Relaxed structures from a DFT study of the reaction C4H9S* → C4H8 + S* + H* at a full inhibitor layer of butanethiol (bound by BuSH + OH* → C4H9S* + H2O; 3.1 per nm²) on amorphous Ta2O5 with 4.7 OH per nm²

They can include metastable forms and reference structures, such as a clean host or a free molecule. Learned potentials proposed many of the starting structures, and made any amorphous part.

A slab (C12H36O62S4Ta24), relaxed in r2SCAN+rVV10 with the first 49 atoms held:
138
Lattice="11.1278 0 0 -0.443 11.4116 0 0 0 32.5" pbc="T T F"
H 3.724 9.519 6
H 2.882 7.387 6.176
O 2.842 9.295 6.318
O 2.924 6.495 6.567
H 0.595 9.244 6.573
H 1.854 0.684 7.546
O 0.745 9.534 7.479
H 6.773 5.905 7.679
O 9.882 7.999 7.74
O 7.698 6.181 7.752
O 4.599 10.291 7.785
O 2.536 0.328 8.125
O 4.84 5.154 8.054
Ta 2.679 9.712 8.248
Ta 3.183 6.081 8.387
O 7.596 0.341 8.471
O 9.711 10.951 8.577
H 5.228 4.593 8.747
O 1.61 5.16 8.701
O 10.525 2.332 8.774
O 10.202 5.142 8.752
Ta 9.133 6.652 8.841
O 3.209 7.957 8.753
Ta 5.841 0.005 9.033
O 1.934 2.64 8.963
Ta 10.502 9.309 9.037
O 4.866 1.625 9.154
Ta 9.224 1.087 9.33
Ta 0.371 3.85 9.551
O 7.918 2.576 9.663
O 1.227 9.525 9.707
Ta 3.028 1.444 9.814
O 8.508 8.423 9.819
O 3.427 10.754 9.916
O -0.254 7.551 10.129
O 3.652 5.793 10.381
O 8.093 5.995 10.474
O 5.946 4.169 10.618
O 5.814 10.594 10.649
Ta 7.89 4.029 10.814
O 9.86 3.814 10.904
O 9.649 0.663 11.041
O 5.704 8.032 10.97
O 10.435 9.963 11.014
O 1.763 1.004 11.234
O 3.557 2.826 11.165
O 1.224 3.877 11.188
Ta 7.494 7.897 11.373
O 2.809 8.551 11.393
Ta 4.311 4.601 11.554
Ta 0.804 8.422 11.558
Ta 4.365 9.515 11.56
Ta -0.223 11.399 12.224
O 1.303 6.815 12.504
O 7.631 9.4 12.507
O 3.759 11.161 12.523
O -0.056 2.035 12.574
O 7.987 3.504 12.594
Ta 1.932 2.728 12.703
O 10.196 8.06 12.667
O 1.002 9.976 12.721
O 2.893 4.613 12.929
O 5.369 5.438 12.923
Ta 9.977 3.563 13.027
O 9.947 5.396 13.027
O 7.679 6.798 13.001
O 4.828 8.952 13.298
O 9.675 11.01 13.628
O 3.555 2.269 13.65
O 1.605 0.857 13.772
O 0.777 3.93 13.846
Ta 3.449 0.368 14.072
Ta 1.677 5.78 14.096
Ta 9.622 7.043 14.074
Ta 8.12 10.198 14.206
O 7.414 0.318 14.289
Ta 6.488 5.869 14.349
O 2.959 7.168 14.58
O 9.401 3.13 14.817
O 0.107 6.639 14.933
O 8.664 8.5 14.947
Ta 4.119 8.519 15.052
O 3.037 10.073 15.053
O 8.362 5.724 15.168
O 4.888 0.843 15.349
O 5.647 7.184 15.257
O 6.353 4.313 15.425
O 6.111 9.736 15.48
H 1.616 2.739 15.714
Ta 6.545 0.389 16.037
Ta 8.181 3.945 16.015
S 2.563 4.914 16.199
H 6.367 9.19 16.238
C 1.748 3.329 16.621
S 8.609 11.069 16.597
O 7.26 2.141 16.704
H 2.053 0.579 16.892
H 10.517 8.921 16.869
H 0.749 3.556 17.005
H 3.596 2.467 17.306
H 4.848 6.217 17.282
H 8.043 8.833 17.32
S 3.994 8.46 17.511
H 7.675 2.05 17.578
C 2.554 2.541 17.639
C 8.678 9.63 17.719
O 5.58 11.119 17.706
C 1.979 1.141 17.836
H 0.796 6.994 17.778
C 10.101 9.113 17.863
H 0.906 1.211 18.047
S 8.965 4.333 18.022
H 5.124 10.28 17.953
C 4.864 6.944 18.092
H 9.467 7.098 18.24
H 5.903 7.207 18.305
H 10.727 9.888 18.318
H 2.568 3.075 18.595
C 10.143 7.833 18.689
H 8.266 9.952 18.678
H 3.762 0.332 18.758
C 0.415 7.241 18.772
C 2.687 0.374 18.943
H 4.834 4.358 18.851
H 1.881 10.759 19.021
H 3.136 6.158 19.074
H 1.117 7.942 19.23
C 4.187 6.349 19.312
H 0.417 6.323 19.364
C 4.866 5.04 19.709
H 9.756 8.034 19.695
H 2.535 0.862 19.909
H 5.927 5.222 19.914
H 4.206 7.057 20.147
H 3.148 4.193 20.724
C 4.207 4.386 20.915
H 4.681 3.435 21.162
H 4.269 5.03 21.795
